Relaxed crystal structures

BaLa4Si3O13 (P63), relaxed in r2SCAN:
{"group": "P6_3", "cell": {"a": 9.77, "c": 7.351}, "sites": [["Ba", "2b", "1/3", "2/3", -0.0009], ["La", "2b", "1/3", "2/3", 0.501], ["La", "6c", 0.2309, 0.9887, 0.2465], ["Si", "6c", 0.3941, 0.3674, 0.2506], ["O", "6c", 0.3116, 0.4755, 0.2714], ["O", "6c", 0.5858, 0.4729, 0.2279], ["O", "6c", 0.3275, 0.2504, 0.0731], ["O", "6c", 0.3453, 0.2491, 0.4262], ["O", "2a", 0, 0, 0.2584]]}

PbLa4Si3O13 (P63), relaxed in r2SCAN:
{"group": "P6_3", "cell": {"a": 9.738, "c": 7.261}, "sites": [["Pb", "2b", "1/3", "2/3", 0.0116], ["La", "2b", "1/3", "2/3", 0.5081], ["La", "6c", 0.2316, 0.9884, 0.2497], ["Si", "6c", 0.3981, 0.3703, 0.2513], ["O", "6c", 0.3175, 0.482, 0.2607], ["O", "6c", 0.5908, 0.4739, 0.242], ["O", "6c", 0.3425, 0.2555, 0.0695], ["O", "6c", 0.3347, 0.2493, 0.427], ["O", "2a", 0, 0, 0.24]]}

BaLa3LuSi3O13 (P63), relaxed in r2SCAN:
{"group": "P6_3", "cell": {"a": 9.679, "c": 7.198}, "sites": [["Ba", "2b", "1/3", "2/3", -0.0016], ["Lu", "2b", "1/3", "2/3", 0.4968], ["La", "6c", 0.2288, 0.9878, 0.2447], ["Si", "6c", 0.3964, 0.3706, 0.252], ["O", "6c", 0.3261, 0.4894, 0.2923], ["O", "6c", 0.5863, 0.4629, 0.2006], ["O", "6c", 0.2981, 0.2465, 0.083], ["O", "6c", 0.3589, 0.2548, 0.4316], ["O", "2a", 0, 0, 0.2927]]}

La8LuAgSi6O26 (P3), relaxed in r2SCAN:
{"group": "P3", "cell": {"a": 9.65, "c": 7.179}, "sites": [["Ag", "1b", "1/3", "2/3", 0.0044], ["Lu", "1b", "1/3", "2/3", 0.4947], ["La", "1c", "2/3", "1/3", 0], ["La", "1c", "2/3", "1/3", 0.5], ["La", "3d", 0.2309, 0.983, 0.2447], ["La", "3d", 0.7677, 0.0108, 0.7489], ["Si", "3d", 0.4013, 0.3747, 0.2595], ["Si", "3d", 0.5944, 0.6304, 0.7432], ["O", "3d", 0.3226, 0.4867, 0.2834], ["O", "3d", 0.6604, 0.5035, 0.7554], ["O", "3d", 0.5968, 0.4717, 0.2441], ["O", "3d", 0.4034, 0.5352, 0.7041], ["O", "3d", 0.3354, 0.2586, 0.0758], ["O", "3d", 0.685, 0.7564, 0.5726], ["O", "3d", 0.3603, 0.2548, 0.4375], ["O", "3d", 0.6537, 0.743, 0.9281], ["O", "1a", 0, 0, 0.2647], ["O", "1a", 0, 0, 0.7749]]}

NaLa8LuSi6O26 (P3), relaxed in r2SCAN:
{"group": "P3", "cell": {"a": 9.646, "c": 7.168}, "sites": [["Na", "1b", "1/3", "2/3", 0.0039], ["Lu", "1b", "1/3", "2/3", 0.4927], ["La", "1c", "2/3", "1/3", 0.0005], ["La", "1c", "2/3", "1/3", 0.5005], ["La", "3d", 0.231, 0.9832, 0.2445], ["La", "3d", 0.7671, 0.0103, 0.7487], ["Si", "3d", 0.4013, 0.3752, 0.2591], ["Si", "3d", 0.5935, 0.6301, 0.7432], ["O", "3d", 0.3235, 0.488, 0.2797], ["O", "3d", 0.66, 0.5035, 0.7556], ["O", "3d", 0.597, 0.4717, 0.2454], ["O", "3d", 0.4027, 0.5354, 0.7039], ["O", "3d", 0.3368, 0.2589, 0.0749], ["O", "3d", 0.6858, 0.7567, 0.5733], ["O", "3d", 0.3589, 0.2548, 0.4372], ["O", "3d", 0.6488, 0.7412, 0.9296], ["O", "1a", 0, 0, 0.2646], ["O", "1a", 0, 0, 0.7785]]}

La4YbSi3O13 (P63), relaxed in r2SCAN:
{"group": "P6_3", "cell": {"a": 9.666, "c": 7.146}, "sites": [["Yb", "2b", "1/3", "2/3", 0.0069], ["La", "2b", "1/3", "2/3", 0.5055], ["La", "6c", 0.2307, 0.9858, 0.2532], ["Si", "6c", 0.4031, 0.3728, 0.2518], ["O", "6c", 0.3278, 0.4895, 0.2408], ["O", "6c", 0.5966, 0.4691, 0.2729], ["O", "6c", 0.365, 0.262, 0.0643], ["O", "6c", 0.3171, 0.2457, 0.4229], ["O", "2a", 0, 0, 0.21]]}

PbLa3TbSi3O13 (P63), relaxed in r2SCAN:
{"group": "P6_3", "cell": {"a": 9.668, "c": 7.168}, "sites": [["Pb", "2b", "1/3", "2/3", 0.0081], ["Tb", "2b", "1/3", "2/3", 0.5009], ["La", "6c", 0.2311, 0.9874, 0.2457], ["Si", "6c", 0.4019, 0.3725, 0.251], ["O", "6c", 0.3298, 0.4915, 0.2787], ["O", "6c", 0.5937, 0.4686, 0.2129], ["O", "6c", 0.3162, 0.2499, 0.0762], ["O", "6c", 0.3565, 0.2561, 0.4325], ["O", "2a", 0, 0, 0.2791]]}

RaLa4Si3O13 (P63), relaxed in r2SCAN:
{"group": "P6_3", "cell": {"a": 9.807, "c": 7.4}, "sites": [["Ra", "2b", "1/3", "2/3", -0.0008], ["La", "2b", "1/3", "2/3", 0.5022], ["La", "6c", 0.23, 0.9899, 0.2459], ["Si", "6c", 0.3904, 0.3663, 0.2506], ["O", "6c", 0.3066, 0.4722, 0.2782], ["O", "6c", 0.5808, 0.4734, 0.2217], ["O", "6c", 0.3199, 0.2492, 0.0751], ["O", "6c", 0.345, 0.248, 0.4243], ["O", "2a", 0, 0, 0.2631]]}

BaLa4Si3O13 (P-3), relaxed in r2SCAN:
{"group": "P-3", "cell": {"a": 9.762, "c": 7.369}, "sites": [["Ba", "2d", "1/3", "2/3", -0.001], ["La", "2d", "1/3", "2/3", 0.5018], ["La", "6g", 0.2315, 0.9887, 0.2491], ["Si", "6g", 0.3944, 0.368, 0.2606], ["O", "6g", 0.3111, 0.4759, 0.2695], ["O", "6g", 0.587, 0.4736, 0.2689], ["O", "6g", 0.3368, 0.2573, 0.0777], ["O", "6g", 0.3383, 0.2444, 0.4314], ["O", "2c", 0, 0, 0.2496]]}

BaLa4Si3O13 (P-6), relaxed in r2SCAN:
{"group": "P-6", "cell": {"a": 9.784, "c": 7.338}, "sites": [["Ba", "2h", "1/3", "2/3", 0.2523], ["La", "2i", "2/3", "1/3", 0.2495], ["La", "3j", 0.2328, 0.9874, 0], ["La", "3k", 0.7692, 0.0102, 0.5], ["Si", "3j", 0.398, 0.3621, 0], ["Si", "3k", 0.6081, 0.6272, 0.5], ["O", "3j", 0.3078, 0.4612, 0], ["O", "3k", 0.6909, 0.5167, 0.5], ["O", "3j", 0.5917, 0.4665, 0], ["O", "3k", 0.4181, 0.5162, 0.5], ["O", "6l", 0.3502, 0.2481, 0.1801], ["O", "6l", 0.6682, 0.7461, 0.324], ["O", "1a", 0, 0, 0], ["O", "1b", 0, 0, 0.5]]}
